Relaxed point defects in NbSi2 (P6222)

Each is one defect in a periodic cell, named by the atoms that it adds and removes. Nearby atoms may have rearranged, and its site needn't be the most stable one. Unless it was free, the lattice is the bulk crystal's, which may come from another functional.

Sc in place of one Nb atom (Nb23ScSi48), relaxed in r2SCAN:
72
Lattice="4.7955 8.3061 0 4.7955 -8.3061 0 0 0 -13.1587" pbc="T T T"
Si 4.786 -6.993 -13.155
Si 2.401 -2.861 -13.157
Si 4.812 -1.309 -13.155
Nb 4.799 4.155 -13.153
Si 3.542 -4.813 -10.967
Si 6.056 -3.49 -10.967
Nb 3.596 -2.072 -10.96
Nb 8.392 -2.075 -10.96
Si 5.953 -0.667 -10.956
Si 8.44 0.671 -10.956
Nb 1.207 2.076 -10.96
Nb 6.002 2.079 -10.959
Si 3.546 3.496 -10.958
Si 6.051 4.813 -10.957
Si 1.164 -0.674 -10.933
Si 3.638 0.678 -10.932
Nb 3.596 -6.226 -8.766
Si 6.055 -4.81 -8.772
Si 3.543 -3.492 -8.772
Nb 1.2 -2.079 -8.759
Nb 6.002 -2.076 -8.766
Si 3.658 -0.66 -8.767
Si 8.454 -0.658 -8.768
Si 1.145 0.663 -8.768
Si 5.94 0.662 -8.768
Nb 3.602 2.083 -8.759
Si 6.054 3.494 -8.769
Si 3.544 4.816 -8.77
Si 4.798 -6.986 -6.582
Nb 4.799 -4.151 -6.581
Si 2.401 -2.839 -6.578
Si 7.197 -2.838 -6.578
Si 4.8 -1.316 -6.582
Nb 2.401 0.002 -6.578
Nb 7.197 0.002 -6.578
Si 4.8 1.32 -6.575
Si 2.401 2.843 -6.578
Si 7.197 2.842 -6.578
Nb 4.799 4.155 -6.575
Si 4.798 6.99 -6.574
Nb 5.996 -6.223 -4.397
Si 3.544 -4.812 -4.387
Si 6.054 -3.49 -4.387
Nb 3.602 -2.079 -4.397
Si 1.145 -0.66 -4.388
Si 5.94 -0.658 -4.388
Si 3.657 0.664 -4.389
Si 8.454 0.662 -4.388
Nb 6.002 2.08 -4.39
Si 3.543 3.496 -4.384
Si 6.055 4.814 -4.385
Nb 3.597 6.23 -4.39
Nb 3.596 -6.227 -2.196
Si 6.051 -4.809 -2.199
Si 3.546 -3.493 -2.199
Nb 1.207 -2.072 -2.196
Nb 6.002 -2.075 -2.197
Si 3.638 -0.674 -2.224
Si 8.44 -0.667 -2.201
Si 1.164 0.678 -2.223
Si 5.953 0.671 -2.201
Nb 3.596 2.076 -2.196
Si 6.056 3.493 -2.189
Si 3.542 4.817 -2.189
Nb 4.799 -4.151 -0.004
Si 7.196 -2.83 0.001
Sc 2.401 0.002 0.001
Nb 7.197 0.002 0.001
Si 4.812 1.313 -0.001
Si 7.196 2.834 0.001
Si 2.401 2.865 0.001
Si 4.786 6.997 -0.001
